Relaxed structures from a DFT study of the intrinsic stacking fault on (111) in a random zinc-blende Ga0.75In0.25Sb alloy

They can include metastable forms and reference structures, such as a clean host or a free molecule. Learned potentials proposed many of the starting structures, and made any amorphous part.

The alloy (54 Ga, 18 In and 72 Sb atoms), relaxed in r2SCAN:
144
Lattice="13.2349 -7.6412 0 0 15.2823 0 -2.2058 1.2735 21.6438" pbc="T T T"
Ga 11.064 -1.385 0.428
Ga 6.586 -1.3 0.418
In 8.758 2.524 0.394
In 0.071 10.134 0.416
Ga 8.81 -5.04 0.49
Ga 2.283 -1.235 0.508
Ga 4.361 2.538 0.451
Ga 0.006 2.578 0.515
Ga 2.206 6.343 0.492
Ga 6.528 6.433 0.457
In 11.039 6.439 0.462
Ga 4.438 10.204 0.472
Sb 11.165 -1.359 3.111
Sb 6.481 -1.316 3.099
Sb 4.278 2.466 3.124
Sb 6.605 6.53 3.138
Sb 8.825 -5.009 3.178
Sb -0.018 2.546 3.203
Sb 8.818 2.555 3.193
Sb 2.232 6.34 3.177
Sb 0.151 10.089 3.236
Sb 4.412 10.193 3.175
Sb 2.155 13.97 3.19
Sb 11.045 6.507 3.265
Ga 6.586 -3.802 4.03
Ga 4.323 -0.042 4.046
Ga 8.828 7.745 4.039
Ga 11.047 -3.832 4.096
In 8.835 -0.098 4.067
Ga 0.028 0.039 4.12
Ga 2.168 3.807 4.05
In 11.116 3.837 4.113
In 6.521 3.877 4.072
Ga 0.052 7.573 4.103
Ga 4.377 7.669 4.056
Ga 2.255 11.453 4.116
Sb 6.6 -3.654 6.692
Sb 4.281 -0.034 6.711
Sb 2.167 3.789 6.726
Sb 4.301 7.607 6.725
Sb 8.937 7.73 6.689
Sb 11.044 -3.813 6.776
Sb 0.011 -0.007 6.798
Sb 0.001 7.589 6.78
Sb 2.225 11.443 6.797
Sb 8.932 -0.052 6.873
Sb 11.161 3.746 6.892
Sb 6.493 3.909 6.863
Ga 4.382 -2.514 7.649
Ga 2.16 8.893 7.636
In 6.608 8.971 7.611
Ga 11.085 -6.331 7.662
Ga 8.842 -2.578 7.673
In 6.578 1.239 7.715
Ga 11.093 1.234 7.718
Ga 2.171 1.283 7.668
Ga 0.014 5.063 7.65
Ga 4.281 5.11 7.668
In 8.869 5.121 7.737
Ga 0.061 12.74 7.705
Sb 8.73 -2.617 10.332
Sb 4.405 -2.416 10.323
Sb 0.061 5.002 10.321
Sb 4.298 5.054 10.328
Sb 2.115 8.835 10.305
Sb 11.054 -6.362 10.353
Sb 2.206 1.284 10.351
Sb 11.021 1.355 10.367
Sb 6.725 8.946 10.402
Sb 0.044 12.751 10.372
Sb 6.609 1.29 10.518
Sb 8.942 5.056 10.537
Ga 2.201 -1.227 11.204
Ga 0.001 10.198 11.2
Ga 8.873 -5.099 11.297
Ga 6.62 -1.27 11.269
In 11.023 -1.293 11.275
Ga 0.016 2.515 11.265
Ga 8.826 2.53 11.337
Ga 4.375 2.558 11.272
Ga 2.158 6.329 11.265
Ga 11.109 6.404 11.287
In 4.391 10.211 11.273
In 6.588 6.324 11.354
Sb 6.706 -1.356 13.927
Sb 2.121 -1.212 13.854
Sb 4.388 2.685 13.932
Sb 11.047 6.488 13.946
Sb 0.001 10.069 13.851
Sb 8.853 -5.098 13.974
Sb 8.712 2.475 14.002
Sb 0.001 2.592 13.959
Sb 2.193 6.368 13.95
Sb 11.032 -1.279 14.085
Sb 4.531 10.12 14.078
Sb 6.607 6.355 14.157
Ga 11.023 -3.822 14.85
Ga 0.008 0.065 14.83
Ga 2.191 3.849 14.848
Ga 6.687 -3.831 14.878
In 4.43 0.027 14.862
Ga 8.815 -0.04 14.904
Ga 6.584 3.808 14.936
In 11.025 3.82 14.881
Ga 0.017 7.619 14.851
Ga 4.373 7.597 14.921
Ga 8.831 7.662 14.856
In 2.207 11.454 14.892
Sb 10.923 -3.77 17.494
Sb 6.613 -3.697 17.538
Sb 0.155 -0.065 17.496
Sb 2.274 3.738 17.519
Sb 8.835 7.522 17.506
Sb 0.004 7.783 17.513
Sb 8.818 0.02 17.579
Sb 6.596 3.768 17.618
Sb 4.248 7.571 17.571
Sb 4.443 -0.012 17.682
Sb 11.077 3.82 17.698
Sb 2.235 11.468 17.703
Ga 8.818 5.031 18.413
In 6.566 8.917 18.439
In 11.097 -6.395 18.461
Ga 4.421 -2.532 18.53
Ga 8.798 -2.502 18.476
Ga 2.251 1.248 18.484
Ga 6.635 1.238 18.518
Ga 11.023 1.262 18.455
In 0.004 5.131 18.463
Ga 4.381 5.061 18.472
Ga 2.166 8.94 18.531
Ga 0.058 12.75 18.518
Sb 11.039 1.104 21.132
Sb 8.83 5.105 21.07
Sb 8.829 -2.62 21.177
Sb 6.637 1.109 21.19
Sb 2.229 1.301 21.179
Sb 4.254 5.18 21.162
Sb 2.134 8.947 21.219
Sb 4.418 12.728 21.217
Sb 0.133 12.837 21.187
Sb -2.054 1.357 21.27
Sb -0.019 5.1 21.294
Sb 6.485 9.006 21.258

The alloy (54 Ga, 18 In and 72 Sb atoms), relaxed in r2SCAN:
144
Lattice="13.2349 -7.6412 0 0 15.2823 0 0 -2.5471 21.6444" pbc="T T T"
Ga 6.553 -1.273 0.418
In 10.974 -1.318 0.396
Ga 8.745 2.632 0.436
In 13.233 2.622 0.401
Ga 8.804 -5.118 0.456
Ga 2.241 -1.255 0.516
Ga 0.012 2.448 0.476
Ga 4.43 2.497 0.479
In 2.289 6.32 0.464
Ga 6.631 6.363 0.49
Ga 11.003 6.384 0.517
Ga 4.471 10.218 0.454
Sb 8.693 -5.132 3.126
Sb 6.475 -1.349 3.1
Sb 0.122 2.467 3.148
Sb 8.82 2.719 3.121
Sb 2.211 -1.282 3.203
Sb 11.029 -1.272 3.195
Sb 4.45 2.502 3.169
Sb 6.605 6.363 3.189
Sb 11.024 6.429 3.199
Sb 4.351 10.146 3.154
Sb 0.016 10.337 3.218
Sb 2.356 6.275 3.271
Ga 6.516 -3.859 4.025
In 8.724 0.059 4.044
Ga 8.787 7.653 4.034
In 11.037 -3.91 4.106
Ga 0.024 -0.025 4.086
Ga 4.382 -0.017 4.064
Ga 2.27 3.745 4.102
Ga 6.586 3.839 4.058
Ga 11.041 3.908 4.051
Ga 4.461 7.643 4.124
In 0.081 7.676 4.107
Ga 2.234 11.491 4.108
Sb 6.479 -3.855 6.696
Sb 4.371 -0.034 6.735
Sb 6.507 3.782 6.726
Sb 11.148 3.895 6.696
Sb 8.806 7.808 6.695
Sb 0.019 0.001 6.77
Sb 8.694 0.086 6.842
Sb 2.214 3.765 6.78
Sb 4.435 7.628 6.803
Sb 2.213 11.448 6.79
Sb 11.138 -3.87 6.901
Sb 0.131 7.569 6.889
Ga 4.368 5.076 7.637
In 8.817 5.149 7.601
Ga 11.051 -6.403 7.677
In 8.772 -2.579 7.711
Ga 4.372 -2.542 7.662
Ga 2.217 1.242 7.657
Ga 6.488 1.286 7.666
In 11.068 1.287 7.74
Ga 0.073 5.057 7.718
Ga 2.265 8.918 7.708
Ga 6.59 8.954 7.653
Ga 0.057 12.769 7.66
Sb 10.937 -6.434 10.337
Sb 4.409 -2.532 10.345
Sb 2.26 1.188 10.329
Sb 6.501 1.235 10.324
Sb 4.317 5.021 10.309
Sb 6.609 9.054 10.328
Sb 0.025 12.746 10.349
Sb 13.229 -2.463 10.369
Sb 8.93 5.134 10.391
Sb 2.249 8.933 10.374
Sb 8.812 -2.528 10.515
Sb 11.147 1.234 10.538
Ga 2.203 6.381 11.214
Ga 4.404 10.242 11.205
Ga 8.827 -5.089 11.276
In 13.225 -5.108 11.298
Ga 2.222 -1.303 11.265
Ga 6.58 -1.262 11.265
Ga 11.033 -1.294 11.336
Ga 4.364 2.512 11.265
In 8.793 2.511 11.332
In 6.596 6.394 11.269
Ga 11.079 6.365 11.294
Ga 0.08 10.228 11.276
Sb 8.914 -5.184 13.938
Sb 6.602 -1.139 13.922
Sb 2.198 6.247 13.867
Sb 0.023 10.314 13.933
Sb 4.326 10.255 13.855
Sb 10.923 -1.356 14.002
Sb 2.214 -1.229 13.958
Sb 4.404 2.546 13.952
Sb 11.06 6.36 13.97
Sb 0.001 2.539 14.113
Sb 8.819 2.535 14.129
Sb 6.737 6.291 14.074
Ga 4.411 0.026 14.84
Ga 11.038 3.836 14.835
Ga 2.213 11.531 14.835
Ga 13.23 -7.655 14.854
Ga 11.011 -3.863 14.938
In 6.638 -3.793 14.863
Ga 8.799 -0.005 14.909
In 13.219 0.016 14.886
Ga 2.228 3.795 14.87
Ga 6.592 3.767 14.914
In 4.414 7.636 14.879
Ga 8.89 7.618 14.884
Sb 13.128 -7.61 17.498
Sb 4.502 -0.082 17.509
Sb 11.034 3.703 17.482
Sb 2.219 3.971 17.534
Sb 8.812 7.75 17.546
Sb 2.347 11.412 17.504
Sb 11.004 -3.789 17.62
Sb 8.808 -0.027 17.585
Sb 6.48 3.741 17.565
Sb 6.645 -3.82 17.683
Sb 0.02 7.687 17.704
Sb 4.438 7.665 17.685
Ga 13.227 -2.515 18.421
In 2.223 1.291 18.428
Ga 11.002 -6.34 18.47
Ga 4.45 -2.567 18.487
Ga 8.808 -2.524 18.525
Ga 6.607 1.234 18.481
Ga 10.988 1.246 18.462
Ga 4.415 5.134 18.496
In 8.789 5.079 18.472
Ga 2.26 8.94 18.513
Ga 6.626 8.939 18.519
In 0.04 12.687 18.494
Sb 10.889 1.369 21.143
Sb 0.024 5.079 21.077
Sb 11.039 -6.543 21.157
Sb 4.386 -2.544 21.184
Sb 8.684 -2.452 21.198
Sb 2.211 1.105 21.241
Sb 6.547 1.302 21.186
Sb 4.544 5.165 21.167
Sb 6.661 8.93 21.201
Sb 2.345 9.011 21.18
Sb 8.818 5.083 21.304
Sb 0.004 12.656 21.316

The alloy (54 Ga, 18 In and 72 Sb atoms), relaxed in r2SCAN:
144
Lattice="13.2349 -7.6412 0 0 15.2823 0 2.2058 1.2735 21.6432" pbc="T T T"
Ga 11.001 -1.312 0.426
Ga 6.669 -1.237 0.444
In 13.159 2.511 0.378
Ga 8.756 2.551 0.424
In 4.497 10.136 0.432
Ga 13.194 -5.042 0.511
In 2.228 -1.175 0.467
Ga 4.443 2.554 0.487
Ga 2.227 6.27 0.461
Ga 6.604 6.315 0.476
Ga 10.944 6.431 0.496
Ga 8.859 10.214 0.503
Sb 6.552 -1.311 3.146
Sb 10.894 -1.319 3.104
Sb 8.679 2.473 3.103
Sb 2.335 6.294 3.135
Sb 13.221 -5.009 3.195
Sb 4.411 2.533 3.183
Sb 13.23 2.552 3.181
Sb 6.637 6.319 3.168
Sb 11.026 6.526 3.166
Sb 4.57 10.087 3.248
Sb 8.825 10.202 3.197
Sb 2.233 14.161 3.268
Ga 8.721 -0.042 4.015
Ga 8.781 7.664 4.05
Ga 10.994 -3.795 4.055
In 13.239 -0.091 4.083
Ga 4.451 0.039 4.126
Ga 2.232 3.802 4.075
Ga 6.578 3.799 4.059
In 10.931 3.865 4.07
Ga 4.471 7.569 4.109
Ga 13.247 7.747 4.054
In 2.293 11.481 4.099
Ga 6.665 11.467 4.115
Sb 11.01 -3.65 6.709
Sb 8.684 -0.036 6.69
Sb 6.576 3.784 6.731
Sb 8.705 7.607 6.721
Sb 13.352 7.729 6.699
Sb 4.426 -0.008 6.803
Sb 2.228 3.822 6.763
Sb 4.417 7.588 6.784
Sb 6.636 11.45 6.798
Sb 13.343 -0.05 6.884
Sb 10.902 3.902 6.861
Sb 2.339 11.387 6.882
Ga 6.569 8.9 7.639
In 11.015 8.969 7.606
Ga 13.261 -2.582 7.67
Ga 8.788 -2.506 7.655
In 10.978 1.232 7.711
Ga 2.265 1.31 7.666
Ga 6.584 1.279 7.672
Ga 4.423 5.061 7.653
Ga 8.69 5.109 7.66
In 13.28 5.114 7.733
Ga 2.273 8.877 7.716
Ga 4.469 12.739 7.708
Sb 13.142 -2.621 10.328
Sb 8.809 -2.411 10.331
Sb 4.467 5.002 10.324
Sb 8.702 5.055 10.319
Sb 6.519 8.842 10.31
Sb 2.231 1.277 10.356
Sb 6.615 1.283 10.356
Sb 11.131 8.949 10.396
Sb 2.198 8.997 10.366
Sb 4.452 12.751 10.377
Sb 11.014 1.285 10.513
Sb 13.354 5.054 10.532
Ga 6.606 -1.225 11.221
Ga 4.407 10.202 11.22
Ga 13.286 -5.102 11.294
Ga 11.034 -1.274 11.268
Ga 4.427 2.515 11.27
Ga 13.235 2.526 11.323
Ga 8.786 2.561 11.265
In 2.194 6.35 11.277
Ga 6.567 6.334 11.262
In 10.997 6.324 11.33
In 8.8 10.213 11.274
Ga 2.286 14.043 11.293
Sb 11.131 -1.365 13.926
Sb 6.533 -1.209 13.874
Sb 8.808 2.693 13.921
Sb 6.61 6.378 13.947
Sb 4.411 10.079 13.875
Sb 13.277 -5.105 13.97
Sb 13.126 2.468 13.986
Sb 4.42 2.595 13.964
Sb 2.236 14.127 13.955
Sb 2.209 6.362 14.086
Sb 11.028 6.353 14.128
Sb 8.952 10.117 14.079
In 8.857 0.033 14.838
Ga 6.613 3.861 14.835
Ga 13.245 7.651 14.842
Ga 11.112 -3.843 14.876
Ga 13.228 -0.038 14.912
Ga 4.422 0.076 14.86
Ga 2.204 3.821 14.854
Ga 11.009 3.813 14.912
Ga 4.424 7.619 14.853
Ga 8.804 7.59 14.911
In 2.182 11.461 14.902
In 6.631 11.452 14.91
Sb 11.041 -3.714 17.537
Sb 4.557 -0.045 17.532
Sb 6.7 3.752 17.502
Sb 2.098 3.877 17.499
Sb 13.233 7.514 17.49
Sb 4.405 7.777 17.515
Sb 13.223 0.03 17.59
Sb 11.018 3.778 17.59
Sb 8.689 7.553 17.56
Sb 8.876 0 17.653
Sb 2.208 11.466 17.724
Sb 6.66 11.461 17.722
Ga 8.866 -2.515 18.497
Ga 13.208 -2.492 18.482
In 2.228 1.252 18.472
Ga 6.697 1.266 18.454
Ga 11.045 1.274 18.518
Ga 8.818 5.044 18.472
In 4.427 5.12 18.463
Ga 13.189 5.057 18.484
Ga 2.194 8.902 18.481
Ga 6.598 8.902 18.489
In 10.991 8.906 18.474
Ga 4.449 12.735 18.48
Sb 6.75 1.359 21.136
Sb 4.426 12.761 21.125
Sb 13.229 -2.553 21.186
Sb 8.973 -2.472 21.17
Sb 11.066 1.299 21.198
Sb 8.797 5.089 21.174
Sb 13.071 5.196 21.169
Sb 2.215 8.734 21.164
Sb 6.611 8.747 21.156
Sb 15.302 -6.276 21.281
Sb 4.412 5.018 21.293
Sb 10.959 8.952 21.307

The alloy (54 Ga, 18 In and 72 Sb atoms), relaxed in r2SCAN:
144
Lattice="13.2349 -7.6412 0 0 15.2823 0 0 -2.5471 21.6443" pbc="T T T"
Ga 8.788 -2.593 0.412
Ga 4.462 -2.506 0.431
Ga 6.538 1.28 0.391
In 10.989 1.27 0.387
Ga 0.012 5.02 0.403
In 2.289 8.907 0.407
Ga 11.014 -6.34 0.461
Ga 2.231 1.307 0.505
Ga 4.444 5.069 0.476
Ga 8.757 5.101 0.484
In 13.228 5.157 0.464
Ga 6.639 8.904 0.458
Sb 11.04 -6.528 3.127
Sb 8.719 -2.612 3.088
Sb 4.398 -2.511 3.131
Sb 6.449 1.363 3.071
Sb 0.102 5.03 3.065
Sb 6.615 8.906 3.145
Sb 2.19 1.261 3.189
Sb 11.044 1.406 3.195
Sb 4.411 5.132 3.169
Sb 8.793 5.08 3.187
Sb 2.38 9.019 3.227
Sb 0.045 12.733 3.279
Ga 6.543 -3.842 4.014
Ga 4.376 0.003 4.043
In 8.733 0.046 4.032
Ga 6.567 3.84 4.044
Ga 8.797 7.634 4.017
In 11.04 -3.885 4.066
Ga 0.018 -0.021 4.101
Ga 2.249 3.797 4.054
Ga 11.045 3.901 4.077
Ga 4.47 7.644 4.11
In 0.089 7.655 4.063
Ga 2.259 11.51 4.13
Sb 6.475 -3.86 6.701
Sb 4.367 -0.032 6.731
Sb 6.502 3.772 6.728
Sb 11.153 3.898 6.729
Sb 8.809 7.802 6.693
Sb 0.014 0.016 6.792
Sb 8.693 0.072 6.842
Sb 2.207 3.79 6.759
Sb 4.436 7.612 6.804
Sb 2.217 11.456 6.818
Sb 11.136 -3.854 6.88
Sb 0.136 7.558 6.861
Ga 2.219 1.263 7.647
Ga 4.366 5.068 7.649
In 8.809 5.144 7.619
Ga 11.043 -6.387 7.675
In 8.768 -2.589 7.722
Ga 4.378 -2.536 7.679
Ga 6.489 1.277 7.669
In 11.073 1.274 7.731
Ga 0.069 5.061 7.722
Ga 2.265 8.911 7.701
Ga 6.59 8.945 7.652
Ga 0.059 12.78 7.687
Sb 10.931 -6.429 10.336
Sb 2.264 1.194 10.321
Sb 6.502 1.23 10.327
Sb 4.317 5.016 10.319
Sb 6.608 9.048 10.327
Sb 4.41 -2.533 10.36
Sb 13.228 -2.463 10.369
Sb 8.927 5.131 10.408
Sb 2.245 8.927 10.369
Sb 0.026 12.747 10.371
Sb 8.811 -2.534 10.525
Sb 11.152 1.225 10.529
Ga 2.202 6.38 11.216
Ga 4.401 10.235 11.204
Ga 8.822 -5.092 11.284
In 13.225 -5.108 11.285
Ga 2.223 -1.293 11.271
Ga 6.581 -1.263 11.277
Ga 11.032 -1.295 11.337
Ga 4.365 2.509 11.271
In 8.799 2.501 11.333
In 6.594 6.394 11.281
Ga 11.076 6.371 11.301
Ga 0.079 10.221 11.283
Sb 8.91 -5.182 13.945
Sb 6.597 -1.138 13.933
Sb 2.199 6.254 13.869
Sb 4.32 10.248 13.855
Sb 0.021 10.307 13.942
Sb 10.921 -1.352 14.001
Sb 2.211 -1.216 13.966
Sb 4.404 2.549 13.956
Sb 11.062 6.371 13.978
Sb 8.827 2.528 14.131
Sb 0.001 2.551 14.097
Sb 6.742 6.296 14.086
Ga 11.04 3.841 14.836
Ga 2.211 11.536 14.827
Ga 13.229 -7.632 14.859
Ga 11.013 -3.859 14.926
In 6.627 -3.797 14.863
Ga 4.409 0.031 14.854
Ga 8.797 -0.014 14.921
In 13.217 0.005 14.904
Ga 2.226 3.8 14.862
Ga 6.601 3.763 14.906
In 4.415 7.629 14.896
Ga 8.894 7.623 14.901
Sb 13.126 -7.579 17.504
Sb 4.501 -0.087 17.525
Sb 11.037 3.702 17.481
Sb 2.212 3.956 17.525
Sb 2.343 11.404 17.492
Sb 11.004 -3.795 17.605
Sb 8.805 -0.056 17.599
Sb 6.491 3.724 17.552
Sb 8.816 7.746 17.567
Sb 6.629 -3.843 17.683
Sb 0.012 7.649 17.727
Sb 4.434 7.631 17.705
Ga 10.986 1.237 18.441
Ga 10.995 -6.317 18.495
Ga 4.442 -2.576 18.485
Ga 8.803 -2.569 18.52
Ga 13.223 -2.554 18.457
Ga 6.619 1.225 18.484
In 2.232 1.296 18.452
Ga 4.416 5.086 18.491
In 8.788 5.073 18.471
Ga 2.248 8.925 18.481
Ga 6.615 8.92 18.527
In 0.044 12.714 18.453
Sb 10.908 1.37 21.093
Sb 0.02 4.963 21.11
Sb 4.561 4.995 21.145
Sb 2.308 9.012 21.117
Sb 11.008 -6.37 21.183
Sb 8.677 -2.623 21.176
Sb 4.366 -2.531 21.166
Sb 0.013 -2.373 21.248
Sb 6.604 1.258 21.172
Sb 6.615 8.878 21.195
Sb 2.251 1.27 21.269
Sb 8.835 5.094 21.291

The alloy (54 Ga, 18 In and 72 Sb atoms), relaxed in r2SCAN:
144
Lattice="13.2349 -7.6412 0 0 15.2823 0 2.2058 1.2735 21.642" pbc="T T T"
Ga 8.805 -2.577 0.437
Ga 13.228 -2.632 0.435
Ga 4.513 -2.486 0.412
In 10.97 1.242 0.408
Ga 6.568 1.271 0.424
Ga 8.726 5.121 0.42
In 13.218 5.175 0.431
In 2.282 8.876 0.362
Ga 2.253 1.317 0.491
Ga 4.444 5.063 0.474
Ga 6.643 8.917 0.475
Ga 11.003 8.98 0.515
Sb 13.234 -2.723 3.111
Sb 8.83 -2.56 3.13
Sb 6.599 1.302 3.124
Sb 8.648 5.17 3.094
Sb 4.584 12.839 3.1
Sb 10.921 1.205 3.222
Sb 2.263 1.271 3.168
Sb 4.395 5.083 3.168
Sb 13.233 5.208 3.232
Sb 2.315 8.841 3.169
Sb 6.593 8.948 3.168
Sb 10.996 8.924 3.206
Ga 11.001 -3.819 4.041
Ga 8.728 -0.039 4.037
Ga 6.566 3.815 4.044
Ga 8.763 7.664 4.033
Ga 13.266 7.73 4.037
In 13.25 -0.097 4.105
Ga 4.454 0.033 4.077
Ga 2.224 3.785 4.062
In 10.923 3.873 4.096
Ga 4.462 7.601 4.092
In 2.316 11.497 4.059
Ga 6.662 11.473 4.068
Sb 11.01 -3.649 6.71
Sb 8.667 -0.046 6.717
Sb 6.572 3.783 6.732
Sb 8.707 7.598 6.722
Sb 13.37 7.734 6.697
Sb 4.412 -0.014 6.778
Sb 2.222 3.826 6.767
Sb 4.423 7.597 6.784
Sb 6.629 11.44 6.775
Sb 13.347 -0.047 6.911
Sb 10.9 3.906 6.893
Sb 2.352 11.39 6.858
Ga 6.576 8.899 7.646
In 11.021 8.964 7.605
Ga 13.258 -2.582 7.686
Ga 8.78 -2.522 7.657
In 10.97 1.227 7.724
Ga 2.271 1.316 7.675
Ga 6.564 1.276 7.673
Ga 4.422 5.068 7.652
Ga 8.683 5.107 7.679
In 13.295 5.116 7.728
Ga 2.282 8.886 7.718
Ga 4.473 12.739 7.702
Sb 13.142 -2.619 10.343
Sb 8.807 -2.419 10.332
Sb 4.465 5.007 10.325
Sb 8.7 5.054 10.335
Sb 6.524 8.843 10.317
Sb 2.235 1.28 10.363
Sb 6.606 1.284 10.355
Sb 11.135 8.947 10.397
Sb 2.202 9.006 10.366
Sb 4.454 12.751 10.37
Sb 11.015 1.285 10.526
Sb 13.363 5.052 10.527
Ga 6.604 -1.227 11.212
Ga 4.409 10.205 11.218
Ga 13.284 -5.103 11.301
Ga 11.026 -1.276 11.274
Ga 4.425 2.521 11.276
Ga 13.238 2.528 11.332
Ga 8.78 2.555 11.27
Ga 6.563 6.333 11.27
In 11.006 6.32 11.33
In 2.196 6.358 11.281
In 8.804 10.209 11.283
Ga 2.288 14.042 11.29
Sb 11.113 -1.367 13.933
Sb 6.518 -1.218 13.863
Sb 8.798 2.678 13.927
Sb 4.404 10.074 13.872
Sb 13.269 -5.103 13.978
Sb 13.128 2.468 13.997
Sb 4.411 2.596 13.969
Sb 6.606 6.37 13.955
Sb 2.229 14.123 13.951
Sb 11.034 6.345 14.129
Sb 2.207 6.37 14.092
Sb 8.946 10.11 14.087
Ga 4.413 0.072 14.848
Ga 6.609 3.851 14.845
Ga 13.247 7.654 14.849
Ga 11.102 -3.842 14.887
In 8.832 0.018 14.852
Ga 13.216 -0.041 14.913
Ga 2.198 3.829 14.854
Ga 11.001 3.803 14.913
Ga 4.43 7.621 14.865
Ga 8.809 7.578 14.907
In 6.622 11.447 14.904
In 2.189 11.464 14.916
Sb 11.031 -3.708 17.549
Sb 4.547 -0.048 17.518
Sb 6.7 3.742 17.513
Sb 2.099 3.893 17.498
Sb 13.248 7.52 17.498
Sb 4.424 7.787 17.528
Sb 13.21 0.029 17.589
Sb 11.013 3.767 17.59
Sb 8.709 7.545 17.554
Sb 8.836 -0.02 17.669
Sb 2.228 11.474 17.743
Sb 6.649 11.459 17.715
Ga 8.839 -2.538 18.521
Ga 13.202 -2.489 18.485
In 2.244 1.273 18.471
Ga 6.659 1.257 18.479
Ga 11.008 1.252 18.498
Ga 8.819 5.038 18.472
Ga 13.193 5.047 18.455
In 4.435 5.128 18.454
Ga 2.189 8.904 18.454
Ga 6.636 8.908 18.487
In 11.003 8.91 18.468
Ga 4.465 12.752 18.511
Sb 13.102 5.173 21.11
Sb 2.206 8.767 21.107
Sb 6.785 8.811 21.14
Sb 8.852 -2.58 21.19
Sb 13.208 -2.541 21.173
Sb 10.881 1.19 21.151
Sb 6.595 1.307 21.158
Sb 8.796 5.061 21.157
Sb 4.533 12.836 21.152
Sb 2.209 1.481 21.268
Sb 4.446 5.103 21.272
Sb 11.048 8.943 21.288

The alloy (54 Ga, 18 In and 72 Sb atoms), relaxed in r2SCAN:
144
Lattice="13.2349 -7.6412 0 0 15.2823 0 -2.2058 1.2735 21.6446" pbc="T T T"
Ga 8.811 -2.608 0.413
Ga 4.462 -2.513 0.43
In 11.006 1.238 0.367
Ga 6.549 1.252 0.397
Ga 4.41 5.081 0.432
Ga 8.76 5.128 0.412
In 2.25 8.896 0.442
Ga 11.023 -6.299 0.479
Ga 2.226 1.315 0.493
Ga -0.021 5.044 0.471
Ga 6.636 8.911 0.489
In 0.01 12.81 0.455
Sb 8.837 -2.718 3.092
Sb 6.508 1.208 3.078
Sb 4.256 5.192 3.099
Sb 8.827 5.205 3.078
Sb 4.419 12.725 3.129
Sb 11.078 -6.349 3.16
Sb 11.155 1.208 3.17
Sb 2.203 1.303 3.172
Sb -0.034 5.087 3.169
Sb 6.581 8.913 3.187
Sb 2.19 8.949 3.276
Sb 0.169 12.831 3.262
Ga 4.35 -0.034 4.028
Ga 2.16 3.833 4.035
In 6.541 3.863 4.03
Ga 8.852 7.71 3.99
Ga 6.6 11.463 4.014
Ga 11.041 -3.849 4.081
In 8.826 -0.078 4.055
Ga 0.032 0.059 4.107
In 11.091 3.855 4.077
Ga 0.045 7.594 4.122
Ga 4.371 7.665 4.074
Ga 2.275 11.476 4.137
Sb 6.603 -3.659 6.692
Sb 4.274 -0.044 6.71
Sb 2.16 3.796 6.726
Sb 8.963 7.71 6.662
Sb 11.041 -3.814 6.778
Sb 0.001 0.004 6.801
Sb 6.501 3.893 6.839
Sb 0.002 7.597 6.807
Sb 4.309 7.592 6.751
Sb 2.233 11.443 6.826
Sb 8.923 -0.045 6.874
Sb 11.153 3.748 6.872
In 6.633 8.958 7.598
Ga 11.079 -6.328 7.676
Ga 8.839 -2.574 7.673
Ga 4.39 -2.517 7.668
In 6.566 1.233 7.725
Ga 11.085 1.241 7.717
Ga 2.168 1.286 7.665
Ga 0.009 5.066 7.664
Ga 4.291 5.091 7.668
In 8.865 5.113 7.739
Ga 2.168 8.89 7.662
Ga 0.052 12.744 7.699
Sb 8.73 -2.613 10.334
Sb 4.406 -2.416 10.339
Sb 0.057 5.004 10.333
Sb 4.299 5.043 10.328
Sb 2.115 8.836 10.328
Sb 11.051 -6.36 10.363
Sb 2.203 1.285 10.35
Sb 11.018 1.362 10.365
Sb 6.733 8.946 10.391
Sb 0.037 12.751 10.368
Sb 6.604 1.289 10.527
Sb 8.94 5.055 10.536
Ga 2.195 -1.228 11.203
Ga -0.005 10.201 11.212
Ga 8.872 -5.095 11.302
Ga 6.622 -1.271 11.28
In 11.02 -1.285 11.281
Ga 0.017 2.515 11.272
Ga 8.825 2.531 11.336
Ga 4.372 2.553 11.282
Ga 2.164 6.323 11.27
In 6.587 6.325 11.341
Ga 11.108 6.401 11.287
In 4.401 10.206 11.279
Sb 6.708 -1.364 13.939
Sb 2.115 -1.216 13.855
Sb 4.391 2.677 13.94
Sb 11.052 6.483 13.946
Sb -0.003 10.071 13.864
Sb 8.857 -5.099 13.978
Sb 8.716 2.469 13.999
Sb 0.007 2.593 13.966
Sb 2.206 6.362 13.956
Sb 11.035 -1.272 14.091
Sb 6.619 6.346 14.14
Sb 4.544 10.106 14.085
Ga 11.025 -3.815 14.844
Ga 0.005 0.068 14.838
Ga 8.835 7.656 14.844
Ga 6.691 -3.838 14.895
In 4.423 0.017 14.864
Ga 8.81 -0.039 14.914
Ga 2.199 3.847 14.863
Ga 6.592 3.804 14.927
In 11.015 3.822 14.902
Ga 0.027 7.616 14.853
Ga 4.395 7.58 14.925
In 2.217 11.446 14.887
Sb 10.916 -3.757 17.485
Sb 0.13 -0.056 17.505
Sb 2.279 3.741 17.536
Sb 8.824 7.521 17.492
Sb 0.016 7.78 17.514
Sb 6.61 -3.699 17.559
Sb 8.796 0.032 17.589
Sb 6.596 3.768 17.607
Sb 4.283 7.551 17.575
Sb 4.418 -0.018 17.684
Sb 11.044 3.828 17.724
Sb 2.233 11.462 17.697
Ga 11.023 1.259 18.43
In 11.063 -6.38 18.453
Ga 4.412 -2.536 18.534
Ga 8.796 -2.487 18.476
Ga 2.232 1.248 18.489
Ga 6.597 1.25 18.514
Ga 4.403 5.041 18.496
In 0.002 5.126 18.46
Ga 8.787 5.051 18.451
Ga 2.206 8.925 18.5
In 6.584 8.917 18.469
Ga 0.044 12.741 18.485
Sb 11.054 1.126 21.079
Sb 8.715 5.179 21.105
Sb 0.107 12.815 21.123
Sb 11.033 -6.181 21.247
Sb 8.815 -2.536 21.161
Sb 6.478 1.183 21.17
Sb 2.156 1.287 21.169
Sb 4.385 5.069 21.185
Sb 2.34 8.841 21.157
Sb 4.417 12.7 21.205
Sb 0.001 5.103 21.278
Sb 6.636 8.953 21.288
